Relaxed point defects in BiK3O3 (I-43m)

Each is one defect in a periodic cell, named by the atoms that it adds and removes. Nearby atoms may have rearranged, and its site needn't be the most stable one. Unless it was free, the lattice is the bulk crystal's, which may come from another functional.

O in place of one Bi atom (Bi7K24O25, charge -2, atomic moments summing to 0.8 μB), loosely relaxed in r2SCAN+rVV10:
56
Lattice="0 0 -10.5996 0 10.5996 0 10.5996 0 0" pbc="T T T"
K 3.859 3.857 -9.482
K 6.612 6.611 -9.51
O 4.243 1.326 -9.381
O 1.328 4.245 -9.379
K 6.709 1.332 -9.325
K 9.387 4.083 -9.336
K 1.333 6.712 -9.326
O 9.229 7.022 -9.273
O 7.019 9.227 -9.272
K 4.088 9.385 -9.336
Bi 9.082 9.084 -9.053
O 6.71 3.998 -8.919
O 3.997 6.706 -8.92
O 1.119 1.123 -7.664
O 9.133 9.134 -6.971
K 3.793 1.175 -6.868
K 1.175 3.796 -6.864
Bi 6.818 3.793 -6.854
Bi 3.788 6.816 -6.856
O 6.657 1.728 -6.663
O 8.891 3.92 -6.68
K 9.571 6.515 -6.66
O 1.722 6.657 -6.666
O 3.921 8.886 -6.679
K 6.514 9.573 -6.661
K 9.305 1.26 -6.497
K 1.26 9.306 -6.501
O 1.265 1.266 -6.222
K 9.306 9.303 -4.28
K 6.567 1.109 -4.069
K 9.574 3.964 -4.094
K 1.11 6.571 -4.068
K 3.967 9.576 -4.097
O 3.954 1.708 -3.995
O 1.703 3.956 -3.993
O 6.66 8.9 -3.952
Bi 3.774 3.778 -3.893
O 8.908 6.659 -3.948
K 1.314 1.317 -3.785
Bi 6.833 6.826 -3.785
O 9.199 1.341 -3.632
O 1.346 9.203 -3.631
O 3.965 3.967 -1.829
O 6.681 6.677 -1.709
Bi 9.038 1.525 -1.572
Bi 1.535 9.044 -1.57
O 6.975 1.367 -1.456
O 9.176 3.599 -1.46
O 1.37 6.981 -1.454
O 3.609 9.175 -1.464
K 4.176 1.314 -1.319
K 1.314 4.177 -1.319
K 9.327 6.329 -1.293
K 6.332 9.325 -1.296
K 6.538 3.984 -1.053
K 3.988 6.538 -1.054

O in place of one Bi atom (Bi7K24O25, charge -4, atomic moments summing to 0.4 μB), relaxed in r2SCAN+rVV10:
56
Lattice="0 0 -10.5996 0 10.5996 0 10.5996 0 0" pbc="T T T"
K 3.836 3.842 -9.475
K 6.623 6.619 -9.527
O 4.402 1.357 -9.377
O 1.352 4.398 -9.38
K 6.821 1.34 -9.301
K 9.503 3.874 -9.33
K 1.334 6.822 -9.304
O 9.218 7.031 -9.266
O 7.003 9.22 -9.263
K 3.957 9.486 -9.342
Bi 9.077 9.1 -9.096
O 6.783 4.035 -8.893
O 4.036 6.772 -8.884
O 1.107 1.144 -7.573
O 9.112 9.126 -6.976
K 3.73 1.199 -6.928
K 1.194 3.752 -6.918
Bi 6.861 3.815 -6.834
Bi 3.8 6.868 -6.828
K 9.607 6.514 -6.708
O 3.916 8.938 -6.658
K 6.505 9.619 -6.7
O 6.698 1.756 -6.616
O 8.93 3.925 -6.649
O 1.74 6.71 -6.621
K 9.349 1.24 -6.454
K 1.232 9.37 -6.478
O 1.265 1.284 -6.081
K 9.276 9.275 -4.231
K 6.577 1.069 -4.05
K 9.61 3.921 -4.067
K 1.065 6.591 -4.052
K 3.919 9.613 -4.071
O 3.989 1.739 -3.959
O 1.737 4 -3.96
O 8.868 6.602 -3.974
O 6.599 8.858 -3.983
Bi 3.802 3.805 -3.853
Bi 6.796 6.788 -3.789
K 1.328 1.339 -3.7
O 9.198 1.322 -3.648
O 1.324 9.212 -3.647
O 3.981 3.984 -1.792
O 6.633 6.63 -1.715
Bi 9.062 1.409 -1.567
Bi 1.415 9.07 -1.567
O 6.98 1.343 -1.458
O 9.174 3.532 -1.459
O 1.345 6.989 -1.459
O 3.539 9.175 -1.462
K 4.141 1.3 -1.256
K 1.297 4.151 -1.26
K 9.316 6.342 -1.259
K 6.348 9.312 -1.275
K 6.561 3.925 -1.002
K 3.927 6.561 -1.001

K in place of one O atom (Bi8K25O23, charge +1), relaxed in r2SCAN+rVV10:
56
Lattice="0 0 -10.5996 0 10.5996 0 10.5996 0 0" pbc="T T T"
K 4.07 4.025 -9.513
K 6.658 6.627 -9.471
K 6.147 1.216 -9.356
Bi 1.579 1.582 -9.388
K 9.46 4.551 -9.387
K 1.426 6.46 -9.286
K 4.154 9.276 -9.294
O 3.669 1.405 -9.203
O 1.419 3.709 -9.243
O 9.299 7.052 -9.174
O 7.1 9.298 -9.209
Bi 9.171 9.102 -9.035
O 6.88 3.81 -8.897
O 4.04 6.649 -8.847
K 8.908 1.793 -8.659
O 9.321 9.317 -6.953
Bi 6.999 3.716 -6.821
Bi 3.842 6.847 -6.78
O 6.882 1.634 -6.708
O 9.093 3.756 -6.747
K 1.225 3.976 -6.655
O 3.959 8.932 -6.661
K 4.057 1.082 -6.635
O 1.763 6.666 -6.641
K 6.66 9.46 -6.573
K 9.566 6.601 -6.55
K 1.353 9.278 -6.343
K 9.487 1.189 -5.903
K 9.335 9.202 -4.06
K 6.591 1.064 -3.959
O 3.93 1.648 -4.017
O 1.688 3.837 -3.998
K 1.172 6.531 -3.986
K 4.035 9.457 -3.979
Bi 3.774 3.73 -3.869
K 9.533 3.973 -3.943
O 8.899 6.592 -3.941
O 6.704 8.869 -3.905
Bi 6.828 6.795 -3.729
O 1.391 9.19 -3.569
K 1.369 1.284 -3.355
O 9.247 1.308 -3.44
O 3.962 3.912 -1.805
O 6.731 6.672 -1.649
Bi 1.554 8.979 -1.487
Bi 9 1.504 -1.401
O 1.43 6.902 -1.366
K 4.161 1.29 -1.315
O 6.917 1.386 -1.326
O 9.233 3.575 -1.284
K 1.338 4.167 -1.297
K 9.354 6.445 -1.321
O 3.623 9.187 -1.347
K 6.416 9.291 -1.264
K 6.607 4.012 -1.107
K 4.062 6.55 -1.137

K in place of one O atom (Bi8K25O23, charge +3), loosely relaxed in r2SCAN+rVV10:
56
Lattice="0 0 -10.5996 0 10.5996 0 10.5996 0 0" pbc="T T T"
O 3.503 1.382 -9.386
O 1.382 3.513 -9.385
K 6.544 6.543 -9.446
K 6.507 1.275 -9.252
K 9.337 4.231 -9.307
K 1.275 6.51 -9.251
Bi 9.019 9.017 -9.3
K 4.236 9.335 -9.306
O 9.168 6.957 -9.181
O 6.959 9.167 -9.18
K 4.095 4.092 -8.957
O 6.727 3.912 -8.826
O 3.912 6.724 -8.824
K 0.74 0.721 -8.4
O 9.563 9.561 -7.335
Bi 6.975 3.781 -6.772
Bi 3.784 6.967 -6.768
O 9.075 3.794 -6.689
O 3.793 9.068 -6.687
K 4.09 1.149 -6.63
O 6.64 1.723 -6.588
K 1.151 4.089 -6.63
O 1.724 6.638 -6.588
K 9.444 6.662 -6.592
K 6.663 9.443 -6.592
K 9.106 1.237 -6.087
K 1.238 9.103 -6.083
K 6.628 1.077 -3.954
K 9.404 4.011 -3.986
K 1.079 6.626 -3.954
K 4.018 9.397 -3.986
O 3.925 1.743 -3.939
O 1.738 3.923 -3.937
O 8.881 6.656 -3.934
O 6.661 8.872 -3.938
K 9.276 9.272 -3.857
Bi 6.792 6.784 -3.824
K 1.297 1.299 -3.649
O 9.256 1.361 -3.494
Bi 3.725 3.729 -3.453
O 1.367 9.256 -3.493
O 6.535 6.53 -1.764
K 4.636 0.939 -1.473
K 0.937 4.635 -1.472
Bi 9.122 1.585 -1.427
Bi 1.588 9.119 -1.426
O 7.088 1.296 -1.296
O 9.136 3.661 -1.349
K 9.125 6.475 -1.276
O 1.299 7.086 -1.295
O 3.664 9.134 -1.349
K 6.472 9.123 -1.281
O 3.52 3.521 -1.235
K 6.532 3.938 -0.989
K 3.941 6.529 -0.988
Bi 2.178 2.187 -0.13

K in place of one O atom (Bi8K25O23, charge +2, atomic moments summing to 0.6 μB), relaxed in r2SCAN+rVV10:
56
Lattice="0 0 -10.5996 0 10.5996 0 10.5996 0 0" pbc="T T T"
K 4.084 4.032 -9.494
K 6.657 6.632 -9.471
K 6.083 1.202 -9.357
Bi 1.542 1.544 -9.443
K 9.426 4.556 -9.382
K 1.414 6.49 -9.277
K 4.196 9.233 -9.3
O 3.563 1.368 -9.171
O 1.382 3.597 -9.244
O 9.3 7.058 -9.173
O 7.12 9.321 -9.22
Bi 9.189 9.109 -9.081
O 6.851 3.796 -8.897
O 4.032 6.629 -8.846
K 8.812 1.783 -8.672
O 9.384 9.384 -7.009
Bi 6.998 3.723 -6.82
O 9.099 3.738 -6.772
Bi 3.855 6.852 -6.778
O 6.852 1.64 -6.707
O 3.967 8.941 -6.678
K 4.155 1.055 -6.583
K 1.211 4.053 -6.628
K 9.549 6.636 -6.55
O 1.774 6.669 -6.637
K 6.709 9.429 -6.581
K 1.369 9.25 -6.302
K 9.426 1.2 -5.897
O 3.931 1.654 -4.01
O 1.685 3.841 -3.994
K 1.162 6.541 -3.982
K 9.342 9.205 -4.047
K 4.054 9.422 -3.978
K 6.597 1.052 -3.948
K 9.508 3.978 -3.938
O 8.906 6.597 -3.943
O 6.716 8.87 -3.912
Bi 3.77 3.733 -3.828
Bi 6.833 6.794 -3.739
O 1.403 9.193 -3.569
K 1.365 1.285 -3.398
O 9.243 1.311 -3.436
O 3.926 3.873 -1.752
O 6.728 6.665 -1.658
Bi 1.564 9.004 -1.491
K 4.243 1.267 -1.36
Bi 9.024 1.497 -1.4
O 1.429 6.937 -1.351
O 6.951 1.379 -1.295
O 9.265 3.562 -1.262
K 1.322 4.252 -1.327
K 9.345 6.468 -1.321
O 3.63 9.212 -1.336
K 6.439 9.277 -1.273
K 4.07 6.555 -1.15
K 6.619 4.017 -1.121

K in place of one Bi atom (Bi7K25O24, charge -2), relaxed in r2SCAN+rVV10:
56
Lattice="0 0 -10.5996 0 10.5996 0 10.5996 0 0" pbc="T T T"
K 3.838 3.837 -9.466
K 6.592 6.592 -9.472
O 3.975 1.235 -9.366
O 1.234 3.962 -9.368
K 6.508 1.317 -9.284
K 9.308 4.214 -9.3
K 1.317 6.502 -9.284
K 4.213 9.307 -9.3
K 1.4 1.396 -9.203
O 9.219 7.025 -9.234
O 7.023 9.216 -9.235
Bi 9.08 9.081 -9.017
O 6.65 3.974 -8.885
O 3.973 6.647 -8.883
O 9.15 9.151 -6.942
K 3.838 1.137 -6.764
K 1.133 3.836 -6.763
Bi 6.764 3.785 -6.816
Bi 3.782 6.761 -6.814
O 1.234 1.232 -6.639
O 6.649 1.716 -6.627
O 8.83 3.964 -6.635
K 9.572 6.535 -6.61
O 1.712 6.648 -6.628
O 3.964 8.827 -6.634
K 6.534 9.573 -6.611
K 9.307 1.299 -6.386
K 1.299 9.306 -6.389
K 9.331 9.329 -4.233
K 1.318 1.318 -4.098
K 9.572 3.991 -4.065
K 3.993 9.573 -4.066
K 6.593 1.13 -4.009
O 3.974 1.718 -3.954
O 1.712 3.973 -3.952
K 1.13 6.594 -4.008
O 8.925 6.686 -3.914
O 6.687 8.919 -3.917
Bi 3.783 3.787 -3.839
Bi 6.85 6.845 -3.756
O 9.22 1.365 -3.575
O 1.367 9.221 -3.575
O 3.964 3.966 -1.773
O 6.686 6.685 -1.682
Bi 9.08 1.583 -1.518
Bi 1.585 9.084 -1.518
O 3.66 9.151 -1.45
O 7.022 1.366 -1.384
O 9.15 3.658 -1.448
O 1.366 7.027 -1.381
K 4.213 1.301 -1.293
K 1.299 4.213 -1.293
K 9.33 6.369 -1.271
K 6.366 9.329 -1.273
K 6.534 3.991 -1.029
K 3.992 6.535 -1.028

K in place of one Bi atom (Bi7K25O24, charge -3, atomic moments summing to 0.5 μB), relaxed in r2SCAN+rVV10:
56
Lattice="0 0 -10.5996 0 10.5996 0 10.5996 0 0" pbc="T T T"
K 3.868 3.867 -9.464
K 6.598 6.598 -9.501
O 4.023 1.276 -9.324
K 6.556 1.319 -9.281
O 1.278 4.017 -9.328
K 9.337 4.189 -9.328
K 1.319 6.553 -9.282
K 4.188 9.334 -9.327
K 1.447 1.442 -9.16
O 9.211 6.996 -9.238
O 6.993 9.21 -9.238
Bi 9.076 9.079 -9.125
O 6.671 3.988 -8.874
O 3.988 6.667 -8.872
O 9.158 9.16 -7.01
Bi 6.796 3.793 -6.808
Bi 3.789 6.791 -6.807
K 3.867 1.138 -6.734
K 1.136 3.864 -6.736
O 1.276 1.273 -6.585
O 6.669 1.727 -6.613
O 8.86 3.959 -6.641
K 9.57 6.561 -6.638
O 1.723 6.667 -6.614
O 3.959 8.855 -6.639
K 6.559 9.571 -6.638
K 9.336 1.272 -6.411
K 1.271 9.333 -6.412
K 9.311 9.31 -4.176
K 6.599 1.102 -4.003
K 1.32 1.32 -4.049
K 9.571 3.962 -4.039
K 1.102 6.6 -4.003
O 8.891 6.644 -3.957
O 6.645 8.886 -3.959
K 3.964 9.572 -4.038
O 3.988 1.728 -3.934
O 1.724 3.988 -3.934
Bi 3.791 3.794 -3.809
Bi 6.818 6.814 -3.788
O 9.212 1.362 -3.603
O 1.364 9.213 -3.605
O 3.959 3.961 -1.744
O 6.644 6.642 -1.716
Bi 9.076 1.474 -1.521
Bi 1.473 9.079 -1.522
O 6.993 1.363 -1.39
O 9.159 3.59 -1.439
O 1.363 6.996 -1.389
O 3.589 9.162 -1.439
K 4.189 1.273 -1.266
K 1.271 4.189 -1.267
K 9.311 6.424 -1.29
K 6.424 9.309 -1.292
K 6.56 3.963 -1.03
K 3.963 6.562 -1.03

Bi in place of one O atom (Bi9K24O23, charge +1), loosely relaxed in r2SCAN+rVV10:
56
Lattice="0 0 -10.5996 0 10.5996 0 10.5996 0 0" pbc="T T T"
Bi 1.983 1.46 -10.201
K 6.598 6.577 -9.497
O 3.889 1.319 -9.419
K 4.054 3.99 -9.442
K 1.306 6.474 -9.286
Bi 9.051 9.04 -9.344
K 4.246 9.257 -9.287
K 6.617 1.326 -9.183
O 1.366 3.213 -9.172
K 9.322 4.158 -9.193
O 9.24 6.975 -9.159
O 6.993 9.183 -9.18
O 6.677 3.986 -8.873
O 3.931 6.62 -8.895
Bi 0.12 1.082 -8.111
O 9.561 9.649 -7.35
Bi 6.733 3.928 -6.795
Bi 3.794 6.786 -6.822
K 3.825 1.137 -6.744
O 1.708 6.594 -6.659
O 3.958 8.866 -6.655
K 1.061 4.022 -6.576
K 9.464 6.69 -6.567
K 6.601 9.532 -6.614
O 6.366 1.881 -6.538
O 8.817 3.963 -6.525
K 1.361 9.144 -6.237
K 8.745 1.363 -5.871
O 3.891 1.672 -4.015
O 1.689 3.904 -3.955
K 1.131 6.546 -3.983
K 4.052 9.478 -4.011
K 6.531 1.153 -3.868
K 9.484 4.063 -3.903
O 8.949 6.75 -3.916
O 6.745 8.984 -3.944
K 9.374 9.363 -3.918
K 1.298 1.278 -3.766
Bi 3.768 3.745 -3.793
Bi 6.873 6.897 -3.778
O 1.429 9.169 -3.576
O 9.243 1.415 -3.426
O 3.94 3.857 -1.708
O 6.718 6.712 -1.708
K 4.538 1.245 -1.462
Bi 1.582 9.003 -1.504
Bi 9.158 1.595 -1.359
O 1.431 6.935 -1.351
O 3.649 9.216 -1.355
O 9.27 3.678 -1.265
K 1.321 4.283 -1.316
K 9.328 6.387 -1.261
K 6.423 9.311 -1.262
O 7.101 1.388 -1.247
K 6.626 4.032 -1.056
K 4.069 6.554 -1.128

Bi in place of one O atom (Bi9K24O23, charge +3), loosely relaxed in r2SCAN+rVV10:
56
Lattice="0 0 -10.5996 0 10.5996 0 10.5996 0 0" pbc="T T T"
Bi 9.102 9.061 -9.542
O 3.157 1.189 -9.381
O 1.264 3.355 -9.426
K 6.589 6.575 -9.376
K 9.28 4.222 -9.277
K 4.227 9.265 -9.269
K 6.656 1.273 -9.237
K 1.299 6.602 -9.235
K 3.98 3.958 -9.056
O 9.245 7.037 -9.143
O 7.079 9.23 -9.136
O 6.648 3.914 -8.823
O 3.937 6.634 -8.815
Bi 0.864 0.987 -8.443
O 9.974 9.904 -7.772
Bi 6.868 3.76 -6.76
Bi 3.772 6.85 -6.752
O 8.966 3.81 -6.665
O 3.847 8.947 -6.652
K 3.997 1.103 -6.574
O 6.562 1.695 -6.604
K 1.121 4.018 -6.57
O 1.702 6.576 -6.596
K 9.457 6.591 -6.576
K 6.593 9.44 -6.573
K 9.066 1.202 -6.11
K 1.251 9.085 -6.105
K 1.263 1.286 -3.986
K 9.411 4.027 -3.982
K 4.051 9.393 -3.975
K 6.617 1.092 -3.948
O 3.912 1.709 -3.868
O 1.721 3.925 -3.867
K 1.106 6.635 -3.944
O 8.913 6.689 -3.925
O 6.711 8.901 -3.926
Bi 6.82 6.811 -3.826
O 9.247 1.398 -3.521
O 1.416 9.271 -3.505
K 9.305 9.285 -3.505
Bi 3.711 3.701 -3.376
O 6.557 6.555 -1.762
Bi 9.138 1.615 -1.454
K 4.636 0.968 -1.393
K 0.967 4.69 -1.418
Bi 1.633 9.169 -1.438
O 7.106 1.302 -1.289
O 9.141 3.693 -1.338
K 9.13 6.436 -1.261
O 1.289 7.146 -1.275
O 3.71 9.124 -1.333
K 6.441 9.135 -1.258
O 3.473 3.473 -1.183
K 6.518 3.954 -0.99
K 3.952 6.51 -0.983
Bi 1.951 2.034 -0.306

Bi in place of one O atom (Bi9K24O23, charge +5), loosely relaxed in r2SCAN+rVV10:
56
Lattice="0 0 -10.5996 0 10.5996 0 10.5996 0 0" pbc="T T T"
Bi 9.054 9.188 -9.754
O 0.485 2.688 -9.702
K 9.264 4.521 -9.46
K 6.612 6.642 -9.365
K 1.375 7.03 -9.277
K 7.164 1.353 -9.216
O 7.074 9.305 -9.224
K 4.187 9.426 -9.209
O 9.313 7.248 -9.146
K 4.153 3.935 -9.037
O 2.796 1.365 -8.877
O 3.972 6.667 -8.828
O 6.791 3.976 -8.697
O 10.01 10.433 -8.188
Bi 0.444 1.656 -7.867
O 9.471 3.008 -7.124
Bi 7.337 3.569 -6.763
Bi 3.76 6.864 -6.767
O 1.669 6.685 -6.659
K 6.442 9.265 -6.677
O 6.585 1.669 -6.614
K 9.563 6.649 -6.635
O 3.846 8.938 -6.631
K 4.049 1.097 -6.482
K 1.592 4.196 -6.262
K 1.288 9.229 -6.305
K 8.774 0.468 -5.896
K 9.522 4.001 -4.075
O 8.903 6.691 -4.081
K 1.103 6.636 -3.97
O 6.745 8.949 -4.026
K 6.584 1.178 -3.906
K 1.275 1.276 -3.896
Bi 6.819 6.846 -3.915
K 4.032 9.398 -3.949
O 3.92 1.767 -3.811
O 1.726 3.936 -3.705
O 9.246 1.412 -3.599
O 1.385 9.241 -3.621
K 9.263 9.257 -3.315
Bi 3.664 3.672 -3.114
O 6.591 6.613 -1.843
Bi 9.213 1.717 -1.54
O 9.104 3.789 -1.485
Bi 1.52 9.08 -1.547
K 4.779 1.001 -1.371
K 9.179 6.443 -1.443
O 1.372 7.032 -1.371
O 7.206 1.334 -1.276
K 6.385 9.146 -1.335
K 0.984 4.555 -1.192
O 3.571 9.326 -1.238
K 6.583 4.019 -1.056
K 4.001 6.677 -0.981
O 3.26 3.176 -0.947
Bi 1.989 1.589 -0.16

Bi in place of one O atom (Bi9K24O23, charge -1), loosely relaxed in r2SCAN+rVV10:
56
Lattice="0 0 -10.5996 0 10.5996 0 10.5996 0 0" pbc="T T T"
Bi 1.985 1.98 -10.142
K 4.252 4.248 -9.574
O 3.984 1.659 -9.493
O 1.663 3.976 -9.491
K 6.597 6.596 -9.441
K 6.615 1.308 -9.243
K 9.469 3.995 -9.212
K 1.309 6.61 -9.244
K 4 9.467 -9.211
O 9.192 6.819 -9.072
O 6.82 9.191 -9.071
Bi 8.936 8.935 -8.95
O 6.802 3.959 -8.887
O 3.958 6.798 -8.887
Bi 0.604 0.601 -8.154
K 3.878 1.135 -6.823
K 1.136 3.875 -6.823
Bi 6.811 3.855 -6.813
Bi 3.857 6.802 -6.812
O 9.042 9.042 -6.839
O 6.445 1.812 -6.577
O 1.81 6.445 -6.579
O 8.877 3.843 -6.537
K 9.469 6.462 -6.502
O 3.845 8.868 -6.535
K 6.462 9.461 -6.502
K 8.896 1.217 -6.106
K 1.22 8.896 -6.104
O 3.907 1.688 -4.086
O 1.687 3.906 -4.083
K 9.27 9.269 -4.079
Bi 3.771 3.771 -3.988
K 9.534 3.978 -3.957
K 3.98 9.532 -3.958
K 6.564 1.112 -3.941
K 1.282 1.283 -3.941
K 1.114 6.563 -3.94
O 8.915 6.645 -3.802
O 6.647 8.907 -3.803
Bi 6.838 6.832 -3.656
O 9.226 1.35 -3.526
O 1.353 9.226 -3.525
O 4.045 4.044 -1.941
O 6.693 6.687 -1.587
K 4.455 1.347 -1.493
K 1.349 4.449 -1.49
Bi 9.149 1.505 -1.445
Bi 1.514 9.144 -1.445
O 7.076 1.373 -1.329
O 9.313 3.587 -1.324
O 1.378 7.071 -1.329
O 3.596 9.308 -1.325
K 6.681 4.001 -1.075
K 9.321 6.399 -1.131
K 4.007 6.677 -1.074
K 6.402 9.317 -1.131

Bi in place of one O atom (Bi9K24O23, charge +2, atomic moments summing to 0.7 μB), loosely relaxed in r2SCAN+rVV10:
56
Lattice="0 0 -10.5996 0 10.5996 0 10.5996 0 0" pbc="T T T"
O 1.423 3.741 -9.497
Bi 9.043 9.046 -9.481
O 3.432 1.428 -9.357
K 6.574 6.575 -9.443
K 6.48 1.293 -9.258
K 9.354 4.123 -9.262
K 1.304 6.548 -9.247
O 9.203 7.012 -9.174
O 7.009 9.221 -9.163
K 4.111 9.349 -9.219
K 4.074 4.074 -9.124
O 6.71 3.931 -8.86
O 3.955 6.708 -8.844
Bi 0.84 0.556 -8.275
O 9.791 9.744 -7.581
Bi 6.839 3.795 -6.789
Bi 3.825 6.801 -6.772
K 1.126 3.935 -6.689
K 3.977 1.099 -6.604
O 6.56 1.722 -6.616
O 8.923 3.905 -6.62
O 1.756 6.502 -6.596
K 9.484 6.614 -6.604
O 3.918 8.883 -6.576
K 6.643 9.453 -6.582
K 9.061 1.298 -6.11
K 1.299 8.951 -6.015
K 6.6 1.104 -3.957
O 1.704 3.903 -3.957
K 9.439 4.033 -3.983
K 4.056 9.425 -3.952
K 1.272 1.267 -3.886
O 3.916 1.692 -3.917
K 1.124 6.595 -3.945
O 8.928 6.698 -3.925
O 6.721 8.907 -3.921
Bi 6.835 6.818 -3.828
K 9.322 9.301 -3.626
O 9.228 1.398 -3.512
Bi 3.698 3.692 -3.455
O 1.417 9.244 -3.477
O 6.563 6.566 -1.768
K 0.978 4.635 -1.491
K 4.548 1.008 -1.398
Bi 9.103 1.593 -1.44
Bi 1.602 9.15 -1.407
O 7.059 1.304 -1.302
O 3.484 3.507 -1.301
O 9.124 3.672 -1.34
K 9.148 6.413 -1.251
O 1.286 7.114 -1.285
O 3.681 9.125 -1.304
K 6.399 9.16 -1.255
K 6.504 3.947 -1.024
K 3.929 6.503 -0.999
Bi 1.965 2.13 -0.039

Bi in place of one K atom (Bi9K23O24, charge +4), loosely relaxed in r2SCAN+rVV10:
56
Lattice="0 0 -10.5996 0 10.5996 0 10.5996 0 0" pbc="T T T"
K 6.568 6.576 -9.563
Bi 4.002 3.987 -9.549
K 6.605 1.231 -9.295
K 9.22 4.257 -9.337
K 1.221 6.6 -9.294
O 9.16 6.949 -9.261
K 4.26 9.247 -9.326
O 6.953 9.167 -9.26
O 3.783 1.772 -9.173
O 1.788 3.773 -9.176
Bi 1.649 1.638 -9.123
Bi 9.029 9.026 -9.119
O 6.146 3.892 -8.937
O 3.885 6.127 -8.939
O 1.414 1.406 -7.123
O 9.232 9.23 -7.065
Bi 6.65 3.712 -6.77
O 8.697 3.922 -6.812
Bi 3.709 6.64 -6.769
O 3.927 8.684 -6.811
O 6.61 1.669 -6.658
O 1.666 6.603 -6.661
K 9.418 6.584 -6.623
K 6.588 9.415 -6.622
K 4.013 1.089 -6.493
K 1.082 4.004 -6.499
K 9.286 1.278 -6.441
K 1.282 9.281 -6.444
K 9.292 9.292 -4.252
K 1.338 1.339 -4.145
K 6.648 1.033 -4.005
K 9.436 3.992 -4.024
K 1.032 6.646 -4.006
O 8.864 6.626 -3.975
O 6.627 8.861 -3.976
K 3.996 9.432 -4.024
O 4.022 1.855 -3.823
O 1.851 4.021 -3.822
Bi 6.805 6.803 -3.825
O 9.28 1.377 -3.637
O 1.379 9.28 -3.638
Bi 3.848 3.851 -3.443
O 6.61 6.61 -1.766
Bi 9.158 1.481 -1.566
Bi 1.489 9.153 -1.568
O 7.096 1.328 -1.368
O 1.33 7.091 -1.366
K 4.376 1.207 -1.265
O 9.315 3.548 -1.321
K 6.721 3.972 -1.258
K 1.198 4.368 -1.263
K 9.268 6.499 -1.336
K 3.974 6.723 -1.255
O 3.554 9.319 -1.314
K 6.502 9.271 -1.336
O 3.933 3.937 -1.129

Bi in place of one K atom (Bi9K23O24, charge +2), relaxed in r2SCAN+rVV10:
56
Lattice="0 0 -10.5996 0 10.5996 0 10.5996 0 0" pbc="T T T"
Bi 3.999 3.995 -9.6
K 6.569 6.576 -9.556
K 6.558 1.235 -9.302
K 9.216 4.24 -9.322
K 1.234 6.557 -9.305
K 4.24 9.231 -9.319
O 3.757 1.688 -9.176
O 1.708 3.75 -9.174
O 9.169 6.953 -9.241
O 6.953 9.172 -9.239
Bi 1.636 1.629 -9.115
Bi 9.033 9.033 -9.095
O 6.294 3.889 -8.922
O 3.885 6.274 -8.924
O 1.405 1.399 -7.097
O 9.229 9.229 -7.032
Bi 6.698 3.719 -6.802
O 8.762 3.915 -6.77
Bi 3.714 6.689 -6.804
O 3.917 8.751 -6.773
O 6.632 1.662 -6.667
O 1.658 6.628 -6.669
K 9.433 6.59 -6.606
K 6.59 9.428 -6.606
K 4.019 1.086 -6.52
K 1.079 4.012 -6.521
K 9.291 1.281 -6.419
K 1.284 9.288 -6.418
K 9.308 9.304 -4.211
K 1.325 1.327 -4.143
K 6.642 1.052 -4.004
K 9.448 4.011 -4.011
K 1.052 6.642 -4.003
O 6.664 8.893 -3.951
K 4.018 9.446 -4.013
O 3.985 1.797 -3.852
O 8.9 6.66 -3.949
O 1.795 3.985 -3.85
Bi 6.827 6.821 -3.821
O 9.265 1.395 -3.626
O 1.403 9.266 -3.628
Bi 3.819 3.821 -3.523
O 6.632 6.63 -1.75
Bi 9.127 1.505 -1.547
Bi 1.512 9.13 -1.549
O 7.055 1.351 -1.376
O 1.352 7.059 -1.376
K 4.336 1.198 -1.286
O 9.276 3.581 -1.329
O 3.875 3.878 -1.287
K 6.684 3.983 -1.251
K 1.198 4.335 -1.281
K 9.275 6.484 -1.327
K 3.981 6.68 -1.255
O 3.59 9.272 -1.332
K 6.481 9.274 -1.327

Bi in place of one K atom (Bi9K23O24, charge +3, atomic moments summing to 0.9 μB), loosely relaxed in r2SCAN+rVV10:
56
Lattice="0 0 -10.5996 0 10.5996 0 10.5996 0 0" pbc="T T T"
Bi 3.985 3.984 -9.565
K 6.568 6.569 -9.553
K 6.587 1.23 -9.3
K 9.257 4.243 -9.323
K 1.228 6.587 -9.303
O 9.164 6.947 -9.254
O 6.947 9.165 -9.253
K 4.243 9.261 -9.321
O 3.751 1.707 -9.181
O 1.712 3.747 -9.18
Bi 1.625 1.622 -9.116
Bi 9.025 9.024 -9.105
O 6.208 3.882 -8.928
O 3.879 6.205 -8.933
O 1.4 1.395 -7.103
O 9.223 9.222 -7.047
Bi 6.671 3.71 -6.788
O 8.725 3.914 -6.793
Bi 3.708 6.66 -6.791
O 3.917 8.714 -6.793
O 6.617 1.659 -6.666
O 1.657 6.612 -6.669
K 9.429 6.581 -6.62
K 6.581 9.425 -6.62
K 4.007 1.089 -6.507
K 1.086 4.002 -6.507
K 9.287 1.277 -6.431
K 1.28 9.283 -6.43
K 9.306 9.301 -4.239
K 1.339 1.338 -4.139
K 6.648 1.042 -4.005
K 9.439 4.002 -4.021
K 1.045 6.648 -4.006
O 8.885 6.645 -3.963
O 6.649 8.879 -3.964
K 4.008 9.433 -4.023
O 4.015 1.838 -3.836
O 1.837 4.012 -3.835
Bi 6.821 6.815 -3.822
O 9.278 1.387 -3.633
O 1.394 9.278 -3.635
Bi 3.846 3.846 -3.477
O 6.622 6.621 -1.76
Bi 9.148 1.501 -1.56
Bi 1.508 9.15 -1.561
O 7.082 1.343 -1.373
O 1.343 7.084 -1.373
K 4.361 1.204 -1.274
O 9.298 3.573 -1.334
K 1.203 4.36 -1.272
K 9.274 6.491 -1.331
O 3.581 9.297 -1.336
K 6.49 9.274 -1.331
O 3.911 3.912 -1.2
K 6.709 3.98 -1.235
K 3.98 6.707 -1.232
